Relaxed structures from a DFT study of these cases:
- an O vacancy with added 2 H near the interface of amorphous Al2O3 on amorphous InGaZn4O7
- an O vacancy near the interface of amorphous Al2O3 on amorphous InGaZn4O7

They can include metastable forms and reference structures, such as a clean host or a free molecule. Learned potentials proposed many of the starting structures, and made any amorphous part.

A periodic cell (Al52Ga11H2In11O154Zn44), relaxed in r2SCAN:
274
Lattice="11 0 0 0 11 0 0 0 25.5228" pbc="T T T"
Al 3.604 1.329 0.011
Zn 3.504 4.327 0.054
Zn 0.543 1.311 0.226
O 5.452 3.809 0.158
O 8.562 7.736 0.182
Al 10.668 4.528 0.344
Zn 2.205 6.965 0.435
Zn 5.078 8.618 0.433
Ga 6.622 0.474 0.523
Zn 10.498 7.856 0.495
O 7.001 9.707 0.589
In 7.566 5.797 0.707
O 3.189 8.833 0.792
Zn 8.588 2.296 1.414
O 2.974 5.559 1.428
O 5.998 7.188 1.444
O 3.911 1.873 1.659
O 10.392 1.54 1.807
O 6.845 1.363 2.106
O 7.717 3.963 2.051
O 10.842 4.43 2.125
O 0.877 7.576 2.084
In 7.741 8.434 2.159
In 5.66 3.182 2.282
Zn 4.442 6.491 2.385
O 8.657 6.558 2.529
Zn 1.337 5.643 2.594
Zn 2.365 8.892 2.646
Zn 10.686 10.886 2.771
Ga 3.049 0.964 3.034
O 9.549 9.33 2.983
O 1.665 10.688 2.983
Zn 0.312 2.748 3.181
O 4.861 4.864 3.33
In 8.927 4.797 3.629
Zn 10.532 7.687 3.552
O 3.81 7.912 3.606
O 6.979 9.612 3.675
Zn 6.348 0.62 3.842
O 2.15 2.427 3.797
O 4.414 10.971 3.765
O 5.436 2.479 4.41
Zn 5.236 9.028 4.415
O 1.932 5.49 4.453
Ga 8.681 10.042 4.639
O 10.178 3.361 4.706
In 3.401 3.86 4.701
O 10.317 0.187 4.778
Zn 5.755 5.802 4.8
O 0.991 8.453 4.826
O 9.933 6.378 5.003
Zn 2.631 7.291 5.071
Zn 1.124 10.42 5.07
O 7.706 0.495 5.35
O 7.562 5.034 5.259
O 6.401 7.438 5.525
Zn 4.367 0.689 5.619
In 0.341 4.866 5.764
Zn 9.456 1.647 5.876
Ga 8.177 6.899 5.888
O 8.946 8.726 5.918
O 2.504 0.333 6.101
O 4.678 4.72 6.079
In 6.47 3.311 6.163
O 5.054 9.846 6.198
O 1.884 3.62 6.622
In 10.852 8.104 6.59
O 3.332 7.772 6.799
Zn 1.506 1.706 6.905
Zn 6.659 10.871 6.893
O 5.454 1.541 7.047
O 8.243 2.555 7.144
Zn 5.382 8.173 7.152
Zn 2.977 9.705 7.286
O 0.613 6.277 7.408
O 10.74 1.531 7.586
O 0.941 9.533 7.58
O 8.69 6.856 7.729
Zn 4.705 5.209 7.936
O 6.26 4.109 8.233
Zn 2.365 6.919 8.198
Zn 4.255 1.309 8.535
Zn 9.737 2.972 8.499
Ga 1.984 3.904 8.469
O 5.613 6.849 8.519
O 6.81 9.758 8.452
Zn 0.099 10.904 8.621
Zn 7.039 2.401 8.731
Zn 7.309 5.698 8.808
Zn 10.242 5.824 8.829
O 3.898 10.423 8.889
O 2.611 2.23 8.951
In 8.4 8.576 9.018
O 3.123 5.202 9.083
O 0.398 4.067 9.371
O 8.82 4.585 9.385
O 9.559 10.203 9.715
O 5.721 1.521 9.916
O 2.475 7.79 9.881
Zn 5.746 10.373 10.042
O 8.617 2.16 10.09
O 10.457 7.231 10.184
O 1.122 0.063 10.331
Zn 5.582 7.447 10.339
O 7.555 7.239 10.414
In 2.843 9.757 10.584
Ga 8.572 0.461 10.733
In 2.108 1.835 10.959
Zn 3.53 5.242 11.027
Ga 1.089 7.372 10.959
Ga 8.425 3.827 11.088
O 4.769 9.005 11.208
Ga 5.473 2.631 11.325
Zn 0.279 4.481 11.281
O 6.622 4.076 11.382
Zn 10.785 10.029 11.435
O 7.181 10.517 11.388
O 3.49 0.476 11.736
O 3.788 3.369 11.675
Zn 9.018 7.086 11.659
O 9.548 5.12 11.929
O 1.653 5.8 11.921
O 4.928 6.275 11.871
O 1.253 8.84 12.078
O 0.666 2.768 12.169
O 9.641 0.424 12.288
O 9.527 8.685 12.679
Zn 6.467 5.513 12.755
Zn 4.508 7.997 12.779
O 8.443 2.788 12.89
Zn 8.085 9.925 12.974
O 5.719 1.711 13.057
Ga 10.13 2.069 13.098
Al 4.192 0.762 13.28
Al 1.887 6.013 13.696
Zn 0.142 8.587 13.731
Zn 4.226 3.497 13.77
O 7.853 6.472 13.759
Zn 9.502 5.412 13.885
O 3.052 7.293 13.895
Ga 7.084 2.554 14.085
Zn 1.545 2.712 14.131
O 3.246 1.828 14.226
O 4.253 10.222 14.225
O 6.11 4.177 14.318
O 2.612 4.512 14.314
O 0.158 1.322 14.391
O 10.459 3.85 14.407
O 0.322 6.672 14.354
O 5.559 7.965 14.617
H 0.854 9.707 14.716
H 3.394 10.101 14.66
O 7.128 10.175 14.671
Al 7.368 7.436 15.202
Al 3.994 7.324 15.344
Al 5.552 9.679 15.434
Al 0.188 0.068 15.518
O 7.66 1.742 15.683
Al 7.953 0.027 15.977
O 8.907 7.855 15.987
O 9.62 10.446 15.99
Al 10.705 3.772 16.116
Al 5.922 4.691 16.093
O 4.343 5.762 16.12
O 4.58 3.308 16.186
Al 2.898 4.366 16.196
Al 0.359 6.656 16.172
O 1.445 3.227 16.275
O 1.964 6.006 16.382
O 6.807 6.288 16.411
O 3.442 8.525 16.483
O 5.295 0.101 16.612
O 10.138 5.441 16.648
O 6.376 8.824 16.815
O 1.004 0.445 16.931
O 7.467 4.062 16.896
O 0.446 8.276 16.954
Al 9.774 8.958 16.979
Al 4.818 1.789 17.091
O 9.841 2.76 17.196
Al 1.599 1.933 17.529
Al 7.969 2.429 17.483
Al 8.502 5.379 17.535
Al 2.115 8.7 17.675
Al 3.439 6.175 17.774
O 7.692 10.978 17.753
O 3.284 1.504 17.933
Al 6.391 7.404 17.965
O 3.109 4.478 18.062
Al 6.067 10.208 18.089
O 6.164 2.307 18.17
O 5.028 6.409 18.565
O 7.768 6.551 18.683
O 2.461 7.281 18.662
O 9.498 9.383 18.677
O 2.261 10.019 18.808
O 1.055 2.82 18.951
O 8.769 1.846 19.079
Al 10.174 3.014 19.098
O 9.158 4.516 19.054
O 5.906 8.758 19.154
Al 8.939 0.089 19.263
Al 3.347 0.338 19.286
O 5.107 0.127 19.388
Al 5.776 2.99 19.736
Al 2.506 4.038 19.684
O 1.12 5.287 20.023
O 6.485 4.576 20.097
Al 9.993 8.431 20.076
O 10.666 0.232 20.249
O 3.974 2.949 20.173
Al 8.222 5.538 20.189
Al 5.229 5.8 20.218
O 0.715 8.391 20.173
Al 1.951 6.981 20.355
Al 1.171 10.111 20.416
O 9.432 6.879 20.504
Al 4.994 8.547 20.65
O 7.749 10.73 20.555
O 3.572 5.466 20.658
O 2.437 0.358 20.802
O 10.472 3.033 20.936
Al 6.122 0.265 20.964
O 3.273 8.271 21.018
O 5.995 2.007 21.184
O 5.847 7.082 21.254
Al 0.472 4.415 21.402
O 9.479 9.117 21.627
Al 10.724 1.424 21.657
O 5.279 9.896 21.701
Al 4.375 2.53 21.899
O 2.092 3.769 21.945
O 8.319 5.516 22.042
O 1.795 6.594 22.144
Al 9.018 7.261 22.212
Al 8.415 10.43 22.233
O 0.917 10.037 22.373
O 9.215 1.092 22.502
Al 3.243 5.275 22.516
Al 2.33 0.268 22.601
O 3.981 1.056 22.763
O 4.703 4.029 22.813
Al 2.949 8.005 22.793
O 1.062 1.594 22.886
O 6.827 0.259 22.968
O 10.72 4.811 22.959
O 7.619 7.897 23.037
Al 5.961 7.167 23.15
O 4.186 6.759 23.178
O 10.424 7.466 23.293
O 7.517 3.335 23.4
Al 8.902 4.553 23.369
Al 10.62 9.269 23.424
Al 5.043 10.475 23.426
Al 7.881 1.616 23.544
O 3.234 9.781 23.496
Al 1.61 3.22 23.724
Al 0.792 6.314 23.686
O 8.966 9.915 23.895
Al 6.011 4.17 24.037
O 2.229 5.017 24.055
O 5.729 8.81 24.128
O 6.528 5.825 24.241
O 1.917 7.808 24.253
Al 7.703 8.859 24.583
O 3.015 2.692 24.671
Al 2.103 9.535 25.031
O 5.03 0.364 25.084
O 0.377 3.12 25.068
O 9.051 4.687 25.138
O 0.287 9.493 25.12
O 7.995 1.431 25.264
O 2.155 0.305 25.432
O 0.322 6.1 25.439

A periodic cell (Al52Ga11H2In11O154Zn44, charge +4), relaxed in r2SCAN:
274
Lattice="11 0 0 0 11 0 0 0 25.5228" pbc="T T T"
Al 3.629 1.366 0.001
Zn 3.512 4.335 0.056
Zn 0.582 1.369 0.245
O 5.456 3.814 0.175
O 8.595 7.753 0.196
Al 10.693 4.54 0.342
Zn 2.22 6.994 0.446
Zn 5.115 8.625 0.444
Ga 6.632 0.487 0.53
O 7.028 9.725 0.57
In 7.601 5.816 0.723
Zn 10.504 7.827 0.65
O 3.23 8.855 0.815
Zn 8.59 2.322 1.396
O 2.985 5.574 1.414
O 6.027 7.193 1.46
O 3.892 1.907 1.654
O 10.406 1.577 1.799
O 6.844 1.384 2.107
O 7.742 3.987 2.065
O 10.86 4.428 2.128
O 0.912 7.565 2.142
In 7.75 8.45 2.141
In 5.68 3.208 2.269
Zn 4.446 6.513 2.37
O 8.712 6.589 2.549
Zn 1.359 5.633 2.582
Zn 2.386 8.913 2.654
Zn 10.679 10.88 2.682
O 9.563 9.336 2.93
Ga 3.04 0.983 3.019
O 1.656 10.703 2.958
Zn 0.307 2.746 3.193
O 4.852 4.885 3.306
In 8.939 4.812 3.637
Zn 10.518 7.7 3.574
O 3.81 7.917 3.607
O 6.972 9.646 3.623
Zn 6.291 0.661 3.845
O 2.144 2.428 3.815
O 4.378 10.999 3.79
O 5.451 2.533 4.359
O 1.956 5.478 4.44
Zn 5.279 8.995 4.385
Ga 8.661 10.076 4.567
O 10.285 0.224 4.703
O 10.186 3.383 4.719
In 3.427 3.845 4.655
Zn 5.739 5.784 4.783
O 0.951 8.456 4.855
O 9.95 6.351 5.016
Zn 2.604 7.308 5.045
Zn 1.06 10.421 5.001
O 7.686 0.512 5.309
O 7.56 5.044 5.257
O 6.368 7.427 5.481
Zn 4.257 0.532 5.676
In 0.374 4.86 5.721
Ga 8.146 6.922 5.832
O 8.935 8.716 5.785
Zn 9.421 1.61 5.869
O 2.39 0.242 6.143
In 6.431 3.299 6.137
O 4.641 4.711 6.062
O 5.109 9.805 6.157
O 1.805 3.583 6.634
In 10.779 8.052 6.588
O 3.234 7.785 6.793
Zn 6.645 10.893 6.845
O 5.357 1.534 6.981
Zn 1.466 1.664 6.954
O 8.184 2.503 7.124
Zn 5.252 8.152 7.102
O 0.602 6.219 7.367
Zn 2.752 9.642 7.384
O 10.679 1.462 7.573
O 8.723 6.958 7.666
O 0.786 9.422 7.703
Zn 4.657 5.165 7.934
O 6.237 4.105 8.201
Zn 2.333 6.876 8.209
O 5.549 6.849 8.449
Zn 4.193 1.275 8.498
Zn 9.711 2.901 8.467
Ga 1.935 3.875 8.476
O 6.792 9.907 8.466
Zn 6.97 2.357 8.676
Zn 7.265 5.752 8.664
Zn 0.037 10.876 8.703
Zn 10.261 5.798 8.79
O 2.536 2.186 8.911
O 3.766 10.411 8.865
In 8.287 8.62 8.966
O 3.09 5.152 9.077
O 8.775 4.589 9.172
O 0.335 4.025 9.355
O 9.492 10.145 9.731
O 5.657 1.548 9.855
O 2.495 7.705 9.886
Zn 5.622 10.391 10.022
O 8.598 2.154 10.101
O 10.498 7.143 10.156
O 7.487 7.178 10.264
Zn 5.481 7.407 10.306
O 1.025 0.078 10.39
In 2.755 9.727 10.613
Ga 8.517 0.414 10.685
Ga 8.331 3.891 10.832
In 2.114 1.791 10.947
Zn 3.519 5.287 11.048
Ga 1.096 7.367 10.992
O 4.728 8.987 11.117
Ga 5.423 2.584 11.321
Zn 0.242 4.427 11.28
Zn 8.99 6.985 11.423
O 7.054 10.612 11.356
O 6.641 3.992 11.488
O 3.751 3.376 11.628
Zn 10.753 9.925 11.615
O 3.528 0.478 11.682
O 9.44 5.033 11.804
O 1.583 5.739 11.911
O 4.919 6.324 11.88
O 1.281 8.852 12.031
O 0.615 2.692 12.133
O 9.519 0.335 12.284
O 9.275 8.627 12.484
Zn 6.404 5.571 12.804
Zn 4.411 8.255 12.842
Zn 7.801 9.86 12.9
O 5.678 1.704 13.045
Ga 10.148 1.869 13.016
Al 4.157 0.601 13.308
O 8.611 2.885 13.311
Zn 4.21 3.425 13.7
Zn 9.147 4.831 13.735
Al 1.814 5.981 13.669
O 3.057 7.19 13.848
O 7.946 6.439 13.89
Zn 1.554 2.722 14.044
Zn 9.756 7.653 13.983
O 4.445 10.055 14.014
Ga 7.009 2.489 14.089
O 3.227 1.786 14.183
O 6.116 4.174 14.316
O 10.867 4.236 14.341
O 2.667 4.517 14.331
O 0.166 1.324 14.434
O 0.421 6.854 14.449
O 5.555 7.741 14.637
O 7.17 9.762 14.732
Al 3.999 7.125 15.269
Al 7.276 7.581 15.299
Al 5.264 9.49 15.46
O 7.402 1.567 15.699
H 0.902 8.713 15.719
O 9.052 7.942 15.878
Al 10.585 1.045 16.01
Al 10.76 3.879 16.011
O 9.543 10.637 16.047
Al 7.711 10.852 16.003
Al 5.981 4.644 16.079
O 4.616 3.243 16.204
Al 2.988 4.334 16.156
O 4.411 5.669 16.199
Al 0.444 6.555 16.164
O 1.455 3.302 16.326
O 2.077 6.052 16.443
O 3.702 8.511 16.35
O 6.967 6.245 16.483
O 9.787 2.538 16.557
O 0.659 8.472 16.641
O 5.295 10.984 16.641
O 10.179 5.45 16.737
O 7.532 3.993 16.837
O 6.434 8.708 16.817
Al 9.814 9.121 16.884
Al 4.869 1.72 17.089
O 0.843 0.788 17.208
Al 7.942 2.345 17.357
Al 8.457 5.383 17.514
H 1.383 0.005 17.594
Al 2.472 8.669 17.582
Al 1.766 2.264 17.71
O 7.664 10.866 17.814
Al 3.503 6.044 17.861
O 3.335 1.544 18
Al 6.422 7.34 18.023
O 3.067 4.372 18.129
Al 6.042 10.137 18.133
O 6.22 2.249 18.181
O 2.331 10.159 18.359
O 5.102 6.287 18.602
O 2.592 7.318 18.648
O 9.65 9.363 18.602
O 9.011 1.8 18.791
O 7.858 6.577 18.756
O 9.151 4.439 18.992
O 0.985 2.914 19.097
Al 8.959 0.064 19.243
O 5.852 8.689 19.157
Al 3.344 0.274 19.284
Al 10.19 3.044 19.316
O 5.096 0.084 19.422
Al 5.805 2.975 19.726
Al 2.555 4.122 19.884
O 1.158 5.407 20.011
Al 10.012 8.294 19.985
O 6.557 4.541 20.103
O 0.752 8.469 20.131
O 4.017 2.979 20.232
Al 8.291 5.489 20.209
Al 5.305 5.76 20.286
O 10.604 0.312 20.355
Al 1.999 7.062 20.371
O 9.657 6.706 20.535
O 7.775 10.832 20.533
O 3.62 5.508 20.689
Al 5.019 8.519 20.699
Al 0.916 10.122 20.718
O 2.382 0.139 20.767
Al 6.135 0.266 20.995
O 3.294 8.285 21.036
O 10.397 3.162 21.078
O 6.064 2.016 21.181
O 5.884 7.068 21.293
Al 0.441 4.619 21.423
O 9.341 9.038 21.425
O 5.331 9.87 21.721
Al 10.708 1.531 21.754
Al 4.485 2.549 21.926
O 2.056 3.873 21.88
O 8.299 5.55 22.044
O 1.802 6.644 22.161
Al 9.055 7.297 22.196
Al 8.472 10.433 22.193
O 9.223 1.116 22.547
Al 3.267 5.324 22.548
O 0.836 10.072 22.529
Al 2.38 0.279 22.609
O 4.021 1.047 22.681
O 1.141 1.641 22.83
O 4.73 4.066 22.823
Al 2.973 8.032 22.829
O 6.855 0.251 22.965
O 10.704 4.926 22.998
O 7.655 7.89 23.068
O 4.206 6.789 23.211
Al 5.998 7.173 23.183
O 10.44 7.546 23.305
O 7.52 3.354 23.417
Al 8.882 4.604 23.392
Al 5.088 10.463 23.438
O 3.245 9.809 23.498
Al 7.874 1.629 23.557
Al 1.649 3.261 23.698
Al 0.785 6.37 23.714
Al 10.671 9.277 23.677
O 9.016 9.907 23.853
Al 6.028 4.187 24.067
O 2.24 5.042 24.05
O 5.749 8.814 24.14
O 6.559 5.834 24.277
O 1.91 7.867 24.274
O 3.067 2.712 24.612
Al 7.736 8.87 24.582
O 0.413 3.148 25.037
O 5.047 0.394 25.068
Al 2.14 9.572 25.087
O 9.066 4.69 25.163
O 8.01 1.433 25.271
O 0.322 9.505 25.322
O 2.171 0.351 25.404
O 0.34 6.128 25.467

A periodic cell (Al52Ga11H2In11O154Zn44, charge +4), relaxed in r2SCAN:
274
Lattice="11 0 0 0 11 0 0 0 25.5228" pbc="T T T"
Zn 3.514 4.333 0.039
Zn 0.592 1.371 0.235
O 5.456 3.803 0.163
O 8.61 7.766 0.203
Al 10.707 4.547 0.327
Zn 2.247 6.984 0.412
Zn 5.124 8.633 0.436
Ga 6.639 0.497 0.514
Zn 10.527 7.834 0.621
O 7.041 9.736 0.57
In 7.617 5.829 0.712
O 3.236 8.849 0.803
Zn 8.601 2.337 1.38
O 3 5.575 1.41
O 6.042 7.203 1.458
O 3.897 1.925 1.643
O 10.416 1.588 1.799
O 6.851 1.395 2.096
O 7.751 3.999 2.063
O 10.87 4.44 2.118
O 0.913 7.571 2.134
In 7.761 8.462 2.14
In 5.687 3.216 2.259
Zn 4.462 6.515 2.361
Zn 1.369 5.649 2.574
O 8.726 6.603 2.559
Zn 2.389 8.909 2.639
Zn 10.682 10.896 2.685
O 9.568 9.353 2.948
Ga 3.044 0.989 2.996
O 1.662 10.706 2.954
Zn 0.32 2.766 3.185
O 4.882 4.897 3.316
In 8.95 4.823 3.637
Zn 10.528 7.705 3.567
O 3.815 7.914 3.605
O 6.976 9.637 3.641
O 4.392 0.004 3.755
Zn 6.313 0.648 3.818
O 2.156 2.436 3.811
O 5.443 2.524 4.367
O 1.965 5.483 4.44
Zn 5.262 9.012 4.385
In 3.442 3.861 4.638
Ga 8.676 10.077 4.579
O 10.299 0.235 4.719
O 10.208 3.402 4.723
Zn 5.747 5.816 4.807
O 0.981 8.465 4.848
O 9.965 6.366 5.027
Zn 1.088 10.432 4.985
Zn 2.633 7.307 5.061
O 7.683 0.506 5.316
O 7.569 5.058 5.26
O 6.395 7.451 5.517
Zn 4.283 0.615 5.62
In 0.391 4.879 5.737
Ga 8.177 6.937 5.844
O 8.967 8.732 5.81
Zn 9.429 1.608 5.875
O 2.421 0.286 6.111
In 6.441 3.315 6.129
O 4.644 4.719 6.067
O 5.017 9.821 6.151
In 10.824 8.082 6.589
O 1.81 3.592 6.662
O 3.274 7.753 6.816
Zn 6.609 10.87 6.819
Zn 1.45 1.675 6.911
O 5.378 1.539 6.99
O 8.208 2.523 7.114
Zn 5.324 8.184 7.143
Zn 2.861 9.661 7.288
O 0.616 6.246 7.387
O 10.697 1.445 7.604
O 8.741 6.964 7.682
O 0.88 9.435 7.687
Zn 4.64 5.158 7.947
O 6.234 4.1 8.195
Zn 2.353 6.89 8.24
O 6.723 9.748 8.367
Zn 4.202 1.3 8.501
Zn 9.725 2.915 8.456
Ga 1.943 3.858 8.507
O 5.55 6.823 8.467
Zn 7.267 5.754 8.638
Zn 6.98 2.361 8.657
Zn 0.095 10.85 8.704
Zn 10.264 5.838 8.806
O 3.815 10.412 8.846
O 2.52 2.154 8.953
In 8.3 8.615 8.991
O 3.082 5.148 9.125
O 8.78 4.614 9.161
O 0.32 4.031 9.336
O 9.493 10.183 9.685
O 5.689 1.525 9.842
O 2.436 7.719 9.943
Zn 5.634 10.333 9.96
O 8.605 2.181 10.091
O 10.513 7.188 10.197
O 7.511 7.167 10.282
Zn 5.51 7.342 10.329
O 1.055 10.922 10.469
In 2.844 9.691 10.571
Ga 8.522 0.446 10.666
Ga 8.333 3.925 10.814
In 2.147 1.72 10.982
Zn 3.501 5.201 11.146
Ga 1.107 7.226 11.053
O 4.754 8.927 11.136
Ga 5.465 2.547 11.323
Zn 0.238 4.347 11.267
O 7.081 10.543 11.251
O 6.666 3.964 11.514
Zn 8.992 6.981 11.47
O 3.778 3.292 11.636
Zn 10.685 9.911 11.591
O 3.572 0.415 11.68
O 9.463 5.03 11.797
O 4.926 6.266 11.889
O 1.551 5.638 11.954
O 0.645 2.636 12.121
O 1.28 8.756 12.171
O 9.489 0.377 12.274
O 9.296 8.681 12.427
Zn 6.417 5.548 12.837
Zn 4.455 8.121 12.872
Zn 7.73 9.838 12.852
O 5.776 1.644 13.024
Ga 10.168 1.873 13.026
H 1.563 8.472 13.064
Al 4.245 0.544 13.296
O 8.706 2.959 13.421
Zn 4.282 3.365 13.747
Zn 9.246 4.934 13.742
O 2.872 7.123 13.748
Al 1.61 5.784 13.812
O 7.91 6.487 13.85
O 4.446 9.997 14.002
Ga 7.071 2.488 14.098
Zn 1.657 2.624 14.077
Zn 9.615 7.83 14.06
O 3.325 1.704 14.198
O 6.126 4.145 14.323
O 0.082 4.388 14.281
O 2.748 4.415 14.311
O 0.258 6.94 14.341
O 0.203 1.322 14.423
O 5.369 7.673 14.668
O 7.242 9.615 14.683
Al 3.709 7.058 15.258
Al 7.157 7.654 15.282
Al 4.978 9.409 15.565
O 7.412 1.487 15.665
O 8.955 7.974 15.932
Al 10.58 1.041 15.997
Al 10.827 3.929 15.952
Al 7.743 10.749 15.955
Al 5.965 4.666 16.08
O 1.988 6.051 16.106
Al 0.349 6.718 16.087
O 9.566 10.615 16.05
O 4.613 3.259 16.227
Al 2.976 4.354 16.165
O 4.364 5.695 16.247
O 1.478 3.279 16.312
O 3.496 8.502 16.301
O 9.808 2.584 16.45
O 6.941 6.255 16.454
O 10.155 5.462 16.634
O 5.171 10.955 16.646
O 7.519 3.986 16.808
O 6.279 8.695 16.79
O 0.513 8.315 16.884
Al 9.896 9.082 16.908
Al 4.838 1.708 17.081
O 0.82 0.779 17.207
Al 7.936 2.327 17.291
Al 8.48 5.38 17.455
Al 2.201 8.607 17.526
H 1.361 10.977 17.595
Al 1.743 2.232 17.699
O 7.615 10.824 17.762
Al 3.633 6.052 17.934
O 3.313 1.538 18.008
Al 6.465 7.34 18.016
O 3.017 4.438 18.099
Al 6.003 10.12 18.104
O 6.221 2.219 18.152
O 2.264 10.12 18.33
O 2.592 7.271 18.591
O 9.598 9.395 18.621
O 9.03 1.773 18.696
O 5.191 6.273 18.654
O 7.907 6.568 18.712
O 9.175 4.428 18.946
O 0.989 2.92 19.081
Al 8.924 0.045 19.191
Al 3.312 0.208 19.232
O 5.935 8.684 19.17
Al 10.191 3.024 19.279
O 5.065 0.045 19.406
Al 5.826 2.969 19.694
Al 2.548 4.132 19.857
O 1.159 5.405 20.008
Al 10.006 8.299 19.958
O 6.6 4.519 20.1
O 0.751 8.464 20.116
O 4.038 3.021 20.192
Al 8.329 5.481 20.171
O 10.6 0.324 20.342
Al 5.348 5.728 20.338
Al 2.001 7.062 20.334
O 9.667 6.709 20.521
O 7.771 10.858 20.515
O 2.381 0.13 20.736
O 3.636 5.516 20.668
Al 5.05 8.506 20.682
Al 0.907 10.126 20.681
Al 6.118 0.255 20.959
O 10.388 3.155 21.049
O 3.316 8.277 20.999
O 6.056 2.003 21.148
O 5.91 7.061 21.31
Al 0.438 4.601 21.402
O 9.332 9.034 21.415
Al 10.708 1.528 21.734
O 5.346 9.857 21.715
Al 4.483 2.557 21.886
O 2.065 3.87 21.863
O 8.316 5.543 22.022
O 1.818 6.652 22.14
Al 9.058 7.296 22.178
Al 8.475 10.445 22.169
O 9.226 1.123 22.539
Al 3.269 5.333 22.526
O 0.842 10.071 22.5
Al 2.385 0.278 22.569
O 4.022 1.055 22.649
O 1.143 1.639 22.813
O 4.741 4.072 22.796
Al 2.981 8.039 22.797
O 6.857 0.255 22.962
O 10.72 4.914 22.985
O 7.671 7.869 23.087
O 4.212 6.796 23.201
Al 6.006 7.177 23.191
O 10.448 7.544 23.29
O 7.525 3.356 23.409
Al 8.892 4.603 23.375
Al 5.1 10.47 23.421
Al 7.878 1.631 23.547
O 3.251 9.818 23.48
Al 10.676 9.28 23.645
Al 1.653 3.26 23.678
Al 0.797 6.373 23.69
O 9.021 9.913 23.835
O 2.251 5.043 24.035
Al 6.03 4.185 24.055
O 5.761 8.823 24.138
O 6.555 5.831 24.285
O 1.923 7.872 24.254
O 3.07 2.711 24.594
Al 7.751 8.877 24.575
O 0.424 3.149 25.029
O 5.053 0.401 25.057
Al 2.15 9.574 25.068
O 9.078 4.698 25.151
O 8.02 1.442 25.264
O 0.33 9.51 25.294
O 2.183 0.348 25.426
Al 3.636 1.371 25.513
O 0.359 6.132 25.45
